Relaxed structures from a DFT study of BHF2 adsorbed on Mo(110)

They can include metastable forms and reference structures, such as a clean host or a free molecule. Learned potentials proposed many of the starting structures, and made any amorphous part.

A slab (BF2HMo64), relaxed in rev-vdW-DF2 with the first 32 atoms held:
68
Lattice="10.9074 0 0 -3.6358 10.2836 0 0 0 22.5" pbc="T T F"
Mo 0 0 6
Mo 2.727 0 6
Mo 5.454 0 6
Mo 8.181 0 6
Mo -0.909 2.571 6
Mo 1.818 2.571 6
Mo 4.545 2.571 6
Mo 7.272 2.571 6
Mo -1.818 5.142 6
Mo 0.909 5.142 6
Mo 3.636 5.142 6
Mo 6.363 5.142 6
Mo -2.727 7.713 6
Mo 0 7.713 6
Mo 2.727 7.713 6
Mo 5.454 7.713 6
Mo 0.909 1.285 8.226
Mo 3.636 1.285 8.226
Mo 6.363 1.285 8.226
Mo 9.089 1.285 8.226
Mo 0 3.856 8.226
Mo 2.727 3.856 8.226
Mo 5.454 3.856 8.226
Mo 8.181 3.856 8.226
Mo -0.909 6.427 8.226
Mo 1.818 6.427 8.226
Mo 4.545 6.427 8.226
Mo 7.272 6.427 8.226
Mo -1.818 8.998 8.226
Mo 0.909 8.998 8.226
Mo 3.636 8.998 8.226
Mo 6.363 8.998 8.226
Mo 2.722 0.006 10.463
Mo 5.452 0.002 10.457
Mo 10.899 0.006 10.48
Mo -0.896 2.573 10.46
Mo 1.825 2.568 10.469
Mo 4.548 2.569 10.459
Mo 7.274 2.569 10.459
Mo 0.908 5.14 10.469
Mo 3.636 5.142 10.472
Mo 6.366 5.14 10.459
Mo 9.087 5.143 10.457
Mo 0.001 7.712 10.458
Mo 2.729 7.714 10.469
Mo 5.459 7.707 10.469
Mo 8.173 7.715 10.463
Mo 4.547 10.271 10.46
Mo 3.656 1.284 12.6
Mo 6.341 1.287 12.602
Mo 9.048 1.315 12.631
Mo -0.005 3.883 12.579
Mo 2.732 3.858 12.597
Mo 5.453 3.857 12.595
Mo 8.172 3.876 12.602
Mo -0.905 6.432 12.603
Mo 1.821 6.425 12.605
Mo 4.545 6.422 12.597
Mo 7.28 6.409 12.6
Mo -1.79 8.979 12.578
Mo 0.906 8.993 12.603
Mo 3.61 8.994 12.579
Mo 0.95 1.274 12.65
Mo 6.388 8.964 12.65
B 10.209 0.494 14.432
H 9.131 1.256 14.539
F 0.429 1.117 15
F 6.362 9.507 15

A slab (BF2HMo64), relaxed in rev-vdW-DF2 with the first 32 atoms held:
68
Lattice="10.9074 0 0 -3.6358 10.2836 0 0 0 22.5" pbc="T T F"
Mo 0 0 6
Mo 2.727 0 6
Mo 5.454 0 6
Mo 8.181 0 6
Mo -0.909 2.571 6
Mo 1.818 2.571 6
Mo 4.545 2.571 6
Mo 7.272 2.571 6
Mo -1.818 5.142 6
Mo 0.909 5.142 6
Mo 3.636 5.142 6
Mo 6.363 5.142 6
Mo -2.727 7.713 6
Mo 0 7.713 6
Mo 2.727 7.713 6
Mo 5.454 7.713 6
Mo 0.909 1.285 8.226
Mo 3.636 1.285 8.226
Mo 6.363 1.285 8.226
Mo 9.089 1.285 8.226
Mo 0 3.856 8.226
Mo 2.727 3.856 8.226
Mo 5.454 3.856 8.226
Mo 8.181 3.856 8.226
Mo -0.909 6.427 8.226
Mo 1.818 6.427 8.226
Mo 4.545 6.427 8.226
Mo 7.272 6.427 8.226
Mo -1.818 8.998 8.226
Mo 0.909 8.998 8.226
Mo 3.636 8.998 8.226
Mo 6.363 8.998 8.226
Mo 3.647 5.151 10.442
Mo 2.722 0.002 10.471
Mo 5.453 0.001 10.456
Mo 8.182 0.002 10.466
Mo -0.904 2.568 10.47
Mo 1.808 2.565 10.464
Mo 4.539 2.579 10.474
Mo 7.272 2.571 10.46
Mo 0.916 5.138 10.468
Mo 6.364 5.14 10.466
Mo 9.089 5.141 10.459
Mo -2.727 7.713 10.465
Mo 0.002 7.712 10.457
Mo 2.725 7.711 10.465
Mo 5.455 7.714 10.47
Mo 7.271 10.28 10.462
Mo 3.691 1.243 12.576
Mo 6.373 1.282 12.605
Mo 9.085 1.288 12.595
Mo -0.007 3.867 12.608
Mo 5.465 3.855 12.598
Mo 8.178 3.855 12.597
Mo -0.912 6.431 12.59
Mo 1.812 6.436 12.593
Mo 4.543 6.42 12.598
Mo 7.268 6.426 12.597
Mo -1.818 8.982 12.585
Mo 0.913 8.99 12.607
Mo 3.635 9 12.593
Mo 6.364 8.99 12.605
Mo 0.904 1.291 12.66
Mo 2.711 3.835 12.674
B 1.435 3.071 14.509
H 2.715 3.482 14.527
F 1.425 1.679 14.887
F 0.649 3.792 15.37
